Relaxed structures from a DFT study of Cr on Ga's site at the Ga core of the 90° Shockley partial in GaAs (F-43m)

They can include metastable forms and reference structures, such as a clean host or a free molecule. Learned potentials proposed many of the starting structures, and made any amorphous part.

The defect in the dipole's cell (As288CrGa287, net moment 3 μB), relaxed in r2SCAN:
576
Lattice="19.6274 -19.6999 0.0151 21.968 19.6999 -0.0305 0 0 16.0337" pbc="T T T"
As 20.433 -16.825 0.012
Ga 22.726 -15.997 0.013
As 15.68 -13.529 0.012
As 22.624 -13.539 0.008
Ga 18.002 -12.708 0.013
As 10.981 -10.247 0.023
As 17.97 -10.248 0.01
Ga 20.29 -9.433 0.007
As 20.325 -6.974 0.008
As 27.201 -6.991 -0.002
Ga 22.643 -6.152 0.003
Ga 29.506 -6.207 0.018
Ga 8.6 -6.104 0.018
Ga 15.704 -6.132 0.005
As 15.832 -3.674 0.002
As 22.765 -3.691 0.002
As 29.562 -3.748 0.012
As 8.509 -3.646 0.019
Ga 3.809 -2.863 0.016
Ga 18.192 -2.863 0.003
Ga 25.084 -2.862 -0.007
As 18.533 -0.419 0.005
Ga 1.104 0.415 0.024
As 35.445 2.828 0.004
As 21.135 2.874 -0.001
Ga 23.467 3.71 -0.005
Ga 37.757 3.713 -0.011
As 30.602 6.109 0.031
As 16.714 6.197 -0.006
As 23.581 6.165 -0.004
Ga 19.007 6.996 -0.008
Ga 25.911 6.98 0.001
Ga 32.939 6.964 0
As 19.023 9.44 -0.002
As 25.948 9.441 -0.002
Ga 14.426 10.197 0.021
Ga 21.32 10.267 -0.008
Ga 28.274 10.268 0.011
As 21.28 12.721 -0.011
As 28.25 12.733 -0.005
Ga 16.685 13.459 -0.011
Ga 23.582 13.545 -0.012
As 23.472 16 -0.021
Ga 18.846 16.797 -0.02
As 3.446 -0.414 0.081
Ga 7.919 0.404 0.065
Ga 30.586 3.623 0.085
As 14.402 12.637 0.065
Ga 31.871 -3.019 0.214
Ga 13.898 0.681 0.289
As 32.428 -0.628 0.724
Ga 11.662 0.655 1.338
As 34.721 -0.618 1.742
Ga 12.18 -6.042 1.946
As 12.243 -3.558 1.857
As 28.791 -0.476 1.948
Ga 24.326 0.428 1.932
As 11.021 3.003 1.899
Ga 8.708 7.006 1.94
As 16.982 -16.815 2.012
Ga 19.288 -15.984 2.017
As 19.171 -13.532 2.013
As 26.048 -13.506 1.987
Ga 14.472 -12.74 2.017
Ga 21.477 -12.714 2.01
As 14.467 -10.258 2.011
As 21.44 -10.259 2.008
As 28.307 -10.262 1.985
Ga 30.62 -9.524 1.996
Ga 9.817 -9.382 2.03
Ga 16.802 -9.429 2.016
Ga 23.742 -9.434 2.006
As 30.607 -7.093 2.005
As 16.841 -6.961 2.021
As 23.769 -6.981 2.005
As 9.83 -6.89 2.018
Ga 26.074 -6.175 1.999
Ga 19.178 -6.149 2.013
As 5.025 -3.667 2.028
As 19.307 -3.689 2.018
As 26.167 -3.717 1.997
Ga 35.104 -3.038 2.007
Ga 21.643 -2.856 2.002
Ga 28.47 -2.934 2.011
Ga 14.683 -2.789 1.981
As 21.972 -0.408 1.985
Ga 17.498 0.42 2.034
Ga 39.27 0.431 1.972
As 4.244 2.872 2.001
As 17.685 2.878 1.997
As 24.635 2.875 1.986
Ga 34.155 3.577 2.009
Cr 13.34 3.692 1.98
Ga 19.996 3.7 2.001
Ga 27.008 3.673 1.997
Ga 6.5 3.754 1.963
As 13.262 6.124 1.957
As 27.088 6.142 1.999
As 34.101 6.078 1.995
As 20.123 6.154 1.999
Ga 29.436 6.949 2.04
Ga 15.55 6.956 1.999
Ga 22.431 6.987 2.001
As 15.569 9.398 2.02
As 22.47 9.446 1.999
As 29.463 9.436 2.015
Ga 17.861 10.225 2.004
Ga 24.785 10.273 2
As 17.826 12.677 2.004
As 24.76 12.734 1.995
Ga 20.11 13.518 1.995
Ga 27.079 13.573 2.002
As 20.001 15.973 1.983
Ga 22.281 16.814 1.981
As 21.955 19.272 1.987
Ga 32.889 -6.309 2.112
Ga 7.346 -2.787 2.065
As 15.206 -0.375 2.075
Ga 4.649 0.424 2.068
As 31.708 2.773 2.137
As 32.853 -3.876 2.237
As 7.034 -0.335 2.207
Ga 31.034 0.398 2.453
As 11.763 -0.355 3.651
Ga 11.19 -2.743 3.916
As 38.073 -0.431 3.914
Ga 27.646 0.406 3.901
Ga 35.691 0.416 3.879
Ga 9.873 3.811 3.93
As 9.849 6.237 3.941
As 20.441 -16.824 4.018
Ga 22.734 -15.995 4.021
As 15.676 -13.541 4.016
As 22.619 -13.544 4.014
Ga 18 -12.716 4.015
Ga 24.911 -12.723 4.006
As 10.982 -10.257 4.027
As 17.972 -10.258 4.014
As 24.865 -10.276 4.006
Ga 27.161 -9.481 3.993
Ga 13.305 -9.382 4.007
Ga 20.291 -9.44 4.011
As 20.328 -6.982 4.011
As 27.158 -7.046 4.003
As 13.325 -6.893 3.985
Ga 29.468 -6.34 4.007
Ga 22.641 -6.153 4.006
Ga 15.681 -6.102 4.021
Ga 8.673 -5.997 4.029
As 29.46 -3.923 3.999
As 36.234 -3.772 4.03
As 22.761 -3.697 4.003
As 15.777 -3.635 4.032
As 8.698 -3.49 4.034
Ga 3.783 -2.877 4.02
Ga 25.074 -2.875 3.997
Ga 18.161 -2.844 4.019
As 3.442 -0.422 4.019
As 25.348 -0.421 3.972
Ga 1.125 0.421 3.996
Ga 20.872 0.423 4.023
As 28.149 2.83 4.023
As 21.146 2.874 3.997
As 35.415 2.859 3.996
As 7.588 2.997 3.988
Ga 16.546 3.674 4.01
Ga 23.48 3.705 3.992
Ga 37.754 3.701 3.978
As 16.67 6.13 4.006
As 23.594 6.166 3.998
Ga 32.941 6.95 4.009
Ga 12.159 6.965 3.967
Ga 18.97 6.955 4.001
Ga 25.924 6.99 4
As 12.137 9.406 3.994
As 19.006 9.408 4.004
As 25.969 9.46 4
Ga 14.435 10.183 4.032
Ga 21.303 10.248 4.002
Ga 28.3 10.305 4.01
As 21.268 12.704 3.999
As 28.306 12.788 4
Ga 16.685 13.475 4.016
Ga 23.57 13.532 3.996
As 23.454 15.986 3.987
Ga 18.848 16.816 3.98
As 18.524 -0.401 4.076
Ga 14.063 0.372 4.095
As 14.248 2.837 4.065
Ga 30.569 3.615 4.132
As 30.596 6.101 4.073
As 14.42 12.614 4.075
Ga 31.669 -3.046 4.241
Ga 8.076 0.606 4.294
As 31.154 -0.641 4.769
Ga 10.311 0.601 5.342
As 28.851 -0.623 5.76
As 34.776 -0.481 5.927
Ga 39.248 0.42 5.928
As 10.933 2.925 5.919
As 16.959 -16.824 6.016
Ga 19.272 -15.996 6.02
As 19.16 -13.54 6.022
As 26.045 -13.505 6.023
Ga 14.509 -12.698 6.02
Ga 21.469 -12.723 6.019
As 21.431 -10.267 6.018
As 28.308 -10.26 5.998
As 14.485 -10.231 6.007
Ga 30.615 -9.502 6.013
Ga 9.817 -9.39 6.031
Ga 16.817 -9.421 6.016
Ga 23.733 -9.444 6.008
As 30.606 -7.068 6.03
As 16.855 -6.962 6.011
As 23.755 -6.994 6.012
As 9.827 -6.899 6.03
Ga 19.188 -6.15 6.014
Ga 26.059 -6.204 6.008
Ga 12.174 -6.049 6.01
As 26.127 -3.757 6.009
As 4.998 -3.698 6.016
As 19.318 -3.695 6.009
As 12.227 -3.563 6.009
Ga 28.425 -3.028 5.983
Ga 21.653 -2.862 6.009
Ga 35.077 -2.946 6.016
Ga 7.305 -2.81 6.017
As 21.989 -0.416 6.017
Ga 24.306 0.44 5.997
As 4.237 2.877 6.012
As 17.693 2.861 6.01
As 24.618 2.885 6.004
Ga 13.225 3.7 6.05
Ga 20.01 3.686 6.003
Ga 26.974 3.7 5.999
Ga 34.234 3.693 6.038
Ga 6.503 3.755 6.016
As 13.256 6.148 5.988
As 20.119 6.145 6.004
As 27.077 6.161 6.012
As 34.154 6.156 6.011
Ga 8.709 7.003 5.96
Ga 15.55 6.951 6.013
Ga 22.43 6.976 6.001
Ga 29.42 6.976 6.048
As 15.572 9.394 6.035
As 22.466 9.434 6.004
As 29.456 9.452 6.023
Ga 17.865 10.217 6.009
Ga 24.781 10.258 6.004
As 17.837 12.664 6.008
As 24.749 12.717 5.999
Ga 20.114 13.527 6.001
Ga 27.065 13.548 5.998
As 20.003 15.986 5.989
Ga 22.286 16.826 5.99
As 21.973 19.286 5.966
Ga 32.898 -6.296 6.088
Ga 14.644 -2.798 6.071
As 6.749 -0.401 6.098
Ga 4.469 0.414 6.057
Ga 17.327 0.415 6.078
As 32.866 -3.861 6.17
As 14.943 -0.359 6.232
As 31.908 2.826 6.151
Ga 32.55 0.443 6.459
As 10.198 -0.388 7.647
Ga 10.815 -2.774 7.918
As 25.507 -0.42 7.938
Ga 27.899 0.418 7.897
Ga 35.929 0.392 7.882
Ga 9.86 3.772 7.931
As 20.431 -16.825 8.027
Ga 22.723 -15.996 8.026
As 15.68 -13.529 8.028
As 22.622 -13.539 8.023
Ga 18.002 -12.707 8.029
Ga 24.905 -12.68 8.013
As 10.98 -10.249 8.039
As 17.969 -10.247 8.026
As 24.878 -10.236 8.014
Ga 13.314 -9.413 8.016
Ga 20.29 -9.433 8.023
Ga 27.182 -9.437 8.001
As 20.324 -6.974 8.024
As 27.2 -6.989 8.013
As 13.355 -6.941 7.993
Ga 22.642 -6.152 8.019
Ga 29.506 -6.207 8.026
Ga 8.595 -6.113 8.036
Ga 15.707 -6.147 8.024
As 36.226 -3.795 8.004
As 8.503 -3.658 8.036
As 15.837 -3.696 8.023
As 22.764 -3.691 8.018
As 29.562 -3.748 8.024
Ga 3.808 -2.864 8.032
Ga 18.194 -2.871 8.02
Ga 25.084 -2.862 8.008
As 18.54 -0.426 8.021
As 38.224 -0.436 7.966
Ga 1.104 0.416 8.039
Ga 20.858 0.422 8.002
As 35.445 2.828 8.02
As 7.621 2.878 8.002
As 21.144 2.871 8.009
As 28.185 2.858 7.981
As 14.373 2.986 8.046
Ga 23.473 3.709 8.008
Ga 37.757 3.713 8.005
Ga 16.648 3.75 8.018
As 30.601 6.108 8.047
As 9.838 6.206 7.959
As 16.711 6.184 8.018
As 23.581 6.164 8.011
Ga 12.135 6.981 7.98
Ga 19.004 6.99 8.011
Ga 25.911 6.978 8.017
Ga 32.938 6.962 8.017
As 12.131 9.41 7.997
As 19.022 9.436 8.017
As 25.946 9.439 8.014
Ga 14.428 10.202 8.037
Ga 21.318 10.265 8.009
Ga 28.272 10.264 8.027
As 21.279 12.72 8.006
As 28.246 12.727 8.012
Ga 16.686 13.462 8.005
Ga 23.582 13.544 8.004
As 23.471 16 7.995
Ga 18.847 16.799 7.996
As 3.445 -0.414 8.097
Ga 7.906 0.398 8.08
Ga 30.586 3.622 8.101
As 14.403 12.642 8.082
Ga 31.871 -3.018 8.23
Ga 13.891 0.606 8.306
As 32.428 -0.627 8.739
Ga 11.643 0.61 9.328
As 34.721 -0.616 9.758
As 12.242 -3.567 9.873
Ga 24.329 0.428 9.949
As 10.965 2.933 9.912
As 16.982 -16.814 10.029
Ga 19.289 -15.983 10.033
As 19.17 -13.531 10.03
As 26.042 -13.505 10.003
Ga 14.472 -12.74 10.034
Ga 21.476 -12.714 10.026
As 14.466 -10.258 10.029
As 21.44 -10.259 10.024
As 28.302 -10.256 10.001
Ga 30.61 -9.505 10.008
Ga 9.817 -9.385 10.048
Ga 16.803 -9.432 10.036
Ga 23.742 -9.433 10.022
As 30.604 -7.079 10.019
As 16.842 -6.965 10.044
As 23.77 -6.98 10.021
As 9.829 -6.894 10.035
Ga 19.179 -6.152 10.031
Ga 26.074 -6.173 10.015
Ga 12.179 -6.048 9.963
As 5.023 -3.668 10.045
As 19.308 -3.692 10.037
As 26.166 -3.716 10.014
Ga 35.104 -3.035 10.023
Ga 21.645 -2.857 10.02
Ga 28.471 -2.935 10.027
Ga 14.688 -2.816 10.003
As 28.791 -0.476 9.964
As 21.975 -0.409 10.003
Ga 39.271 0.433 9.989
As 4.232 2.871 10.017
As 17.729 2.866 10.018
As 24.638 2.875 10.002
Ga 34.155 3.577 10.026
Ga 20.027 3.699 10.018
Ga 27.01 3.672 10.013
Ga 6.484 3.754 9.978
Ga 13.205 3.825 9.979
As 27.088 6.141 10.016
As 34.101 6.078 10.013
As 13.267 6.242 10.005
As 20.13 6.154 10.016
Ga 8.699 7.012 9.957
Ga 15.573 6.983 10.02
Ga 22.436 6.989 10.017
As 15.58 9.419 10.037
As 22.472 9.446 10.016
As 29.463 9.435 10.031
Ga 17.869 10.239 10.021
Ga 24.786 10.273 10.017
As 17.83 12.687 10.021
As 24.76 12.734 10.012
Ga 20.115 13.524 10.012
Ga 27.078 13.572 10.019
As 20.003 15.978 10
Ga 22.283 16.817 9.998
As 21.957 19.274 10.004
Ga 32.889 -6.304 10.128
Ga 7.344 -2.79 10.082
As 15.218 -0.411 10.091
Ga 4.646 0.423 10.085
Ga 17.505 0.409 10.051
Ga 29.436 6.948 10.057
As 7.029 -0.338 10.224
As 31.708 2.773 10.154
As 32.853 -3.872 10.254
Ga 31.034 0.398 10.47
As 11.755 -0.36 11.656
Ga 11.192 -2.748 11.934
As 38.074 -0.428 11.931
Ga 27.647 0.405 11.919
Ga 35.691 0.416 11.897
As 14.299 2.858 11.923
Ga 9.847 3.805 11.934
As 20.44 -16.823 12.037
Ga 22.732 -15.994 12.042
As 15.676 -13.54 12.033
As 22.617 -13.544 12.032
Ga 18.001 -12.717 12.034
Ga 24.908 -12.722 12.023
As 10.982 -10.257 12.045
As 17.973 -10.259 12.034
As 24.864 -10.275 12.023
Ga 27.159 -9.477 12.011
Ga 13.305 -9.382 12.025
Ga 20.292 -9.44 12.029
As 20.329 -6.983 12.029
As 27.157 -7.044 12.02
As 13.324 -6.893 12.004
Ga 29.467 -6.337 12.026
Ga 22.642 -6.154 12.024
Ga 15.681 -6.105 12.045
Ga 8.673 -5.997 12.045
As 29.46 -3.921 12.017
As 36.235 -3.767 12.047
As 22.762 -3.698 12.021
As 8.7 -3.49 12.05
Ga 3.784 -2.875 12.037
Ga 25.075 -2.875 12.015
Ga 18.162 -2.848 12.038
As 3.444 -0.42 12.039
As 25.348 -0.421 11.991
Ga 1.127 0.422 12.015
Ga 20.875 0.422 12.041
As 28.149 2.83 12.041
As 21.161 2.872 12.019
As 35.415 2.859 12.013
As 7.567 2.996 12.005
Ga 16.587 3.685 12.009
Ga 23.49 3.705 12.012
Ga 37.755 3.702 11.996
As 16.683 6.139 12.02
As 9.842 6.237 11.951
As 23.598 6.167 12.015
Ga 32.94 6.949 12.026
Ga 12.13 7.03 11.999
Ga 18.982 6.961 12.017
Ga 25.927 6.991 12.017
As 19.011 9.414 12.02
As 12.125 9.453 12.015
As 25.97 9.46 12.017
Ga 14.437 10.195 12.048
Ga 21.307 10.251 12.02
Ga 28.301 10.305 12.027
As 21.271 12.707 12.016
As 28.306 12.789 12.017
Ga 16.687 13.482 12.033
Ga 23.572 13.534 12.013
As 23.455 15.988 12.004
Ga 18.849 16.819 11.997
As 15.779 -3.638 12.058
As 18.526 -0.405 12.096
Ga 14.055 0.39 12.07
Ga 30.569 3.614 12.149
As 30.596 6.101 12.09
As 14.421 12.624 12.091
Ga 31.669 -3.045 12.259
Ga 8.07 0.608 12.31
As 31.154 -0.64 12.787
Ga 10.31 0.606 13.348
As 28.852 -0.623 13.779
As 34.776 -0.48 13.944
Ga 39.248 0.42 13.946
As 10.938 2.931 13.909
Ga 13.221 3.73 13.879
As 16.959 -16.823 14.035
Ga 19.273 -15.996 14.04
As 19.161 -13.541 14.041
As 26.043 -13.503 14.04
Ga 14.509 -12.698 14.037
Ga 21.47 -12.723 14.038
As 21.432 -10.267 14.036
As 28.306 -10.258 14.014
As 14.485 -10.23 14.025
Ga 30.609 -9.49 14.043
Ga 9.818 -9.387 14.048
Ga 16.817 -9.421 14.035
Ga 23.734 -9.444 14.027
As 16.856 -6.961 14.032
As 23.756 -6.994 14.03
As 9.829 -6.896 14.047
Ga 26.06 -6.204 14.027
Ga 19.189 -6.15 14.032
Ga 12.175 -6.044 14.029
As 26.128 -3.757 14.027
As 5 -3.696 14.033
As 19.318 -3.695 14.029
As 12.228 -3.555 14.029
Ga 28.426 -3.029 14.002
Ga 21.654 -2.863 14.027
Ga 35.077 -2.945 14.034
Ga 7.307 -2.807 14.033
As 21.989 -0.416 14.037
Ga 24.306 0.44 14.015
As 4.238 2.878 14.034
As 17.702 2.866 14.019
As 24.619 2.885 14.027
Ga 20.018 3.69 14.018
Ga 26.975 3.701 14.019
Ga 6.504 3.757 14.038
As 20.125 6.149 14.021
As 13.253 6.173 13.975
As 27.077 6.162 14.03
As 34.154 6.156 14.029
Ga 8.705 7.004 13.973
Ga 15.552 6.959 14.021
Ga 22.435 6.978 14.018
As 15.573 9.401 14.048
As 22.469 9.436 14.021
As 29.457 9.454 14.04
Ga 17.866 10.22 14.024
Ga 24.783 10.26 14.021
As 17.838 12.667 14.024
As 24.751 12.719 14.016
Ga 20.115 13.529 14.017
Ga 27.067 13.55 14.015
As 20.004 15.988 14.005
Ga 22.286 16.827 14.007
As 21.973 19.286 13.984
As 30.603 -7.059 14.054
Ga 32.898 -6.295 14.107
Ga 14.638 -2.768 14.084
As 6.756 -0.398 14.12
Ga 4.473 0.415 14.077
Ga 17.326 0.424 14.092
Ga 34.234 3.693 14.055
Ga 29.421 6.977 14.066
As 32.866 -3.86 14.188
As 14.928 -0.312 14.232
As 31.908 2.825 14.169
Ga 32.55 0.443 14.476
As 10.222 -0.355 15.675
Ga 10.821 -2.753 15.94
Ga 27.899 0.419 15.914
Ga 35.928 0.391 15.9
As 14.33 3.077 15.905
Ga 9.889 3.778 15.939
Ga 24.907 -12.681 16.033
As 24.879 -10.237 16.033
Ga 13.315 -9.41 16.034
Ga 27.183 -9.44 16.021
As 13.355 -6.936 16.011
As 36.226 -3.798 16.021
As 25.507 -0.42 15.956
As 38.224 -0.437 15.983
Ga 20.853 0.425 16.019
As 7.642 2.882 16.02
As 28.185 2.858 16
Ga 16.633 3.768 16.008
As 9.841 6.21 15.967
Ga 12.147 6.958 15.996
As 12.135 9.394 16.014
